Relaxed crystal structures

Ta3Co (Pm-3n), relaxed in r2SCAN+rVV10:
{"group": "Pm-3n", "cell": {"a": 5.039}, "sites": [["Ta", "6c", 0.25, 0, 0.5], ["Co", "2a", 0, 0, 0]]}

Ta3Si (Pm-3n), relaxed in r2SCAN+rVV10:
{"group": "Pm-3n", "cell": {"a": 5.084}, "sites": [["Ta", "6c", 0.25, 0, 0.5], ["Si", "2a", 0, 0, 0]]}

TaCo (Pmma), relaxed in PBE:
{"group": "Pmma", "cell": {"a": 4.361, "b": 2.825, "c": 4.634}, "sites": [["Ta", "2e", 0.25, 0, 0.2783], ["Co", "2f", 0.25, 0.5, 0.8054]]}

TaSi2 (I4/mmm), relaxed in PBE:
{"group": "I4/mmm", "cell": {"a": 3.283, "c": 8.214}, "sites": [["Ta", "2a", 0, 0, 0], ["Si", "4e", 0, 0, 0.3317]]}

Ta2CoSi2 (Immm), relaxed in PBE:
{"group": "Immm", "cell": {"a": 7.755, "b": 5.037, "c": 3.61}, "sites": [["Ta", "4f", 0.2018, 0.5, 0], ["Co", "2a", 0, 0, 0], ["Si", "4h", 0, 0.2645, 0.5]]}

Ta2CoSi2 (P4/mbm), relaxed in PBE:
{"group": "P4/mbm", "cell": {"a": 5.962, "c": 4.022}, "sites": [["Ta", "4h", 0.1681, 0.6681, 0.5], ["Co", "2a", 0, 0, 0], ["Si", "4g", 0.3603, 0.8603, 0]]}

Ta2Co3Si (P63/mmc), relaxed in r2SCAN+rVV10:
{"group": "P6_3/mmc", "cell": {"a": 4.793, "c": 7.479}, "sites": [["Ta", "4f", "1/3", "2/3", 0.0601], ["Co", "6h", 0.8308, 0.6616, 0.25], ["Si", "2a", 0, 0, 0]]}

Ta2Co2Si (Immm), relaxed in PBE:
{"group": "Immm", "cell": {"a": 7.653, "b": 4.88, "c": 3.718}, "sites": [["Ta", "4f", 0.2029, 0.5, 0], ["Si", "2a", 0, 0, 0], ["Co", "4h", 0, 0.263, 0.5]]}

TaCoSi (P-62m), relaxed in r2SCAN+rVV10:
{"group": "P-62m", "cell": {"a": 6.1, "c": 3.657}, "sites": [["Ta", "3g", 0.5802, 0, 0.5], ["Co", "3f", 0.2453, 0, 0], ["Si", "2c", "1/3", "2/3", 0], ["Si", "1b", 0, 0, 0.5]]}

TaCo2Si2 (I4/mmm), relaxed in r2SCAN+rVV10:
{"group": "I4/mmm", "cell": {"a": 3.583, "c": 9.638}, "sites": [["Ta", "2a", 0, 0, 0], ["Co", "4d", 0, 0.5, 0.25], ["Si", "4e", 0, 0, 0.3814]]}
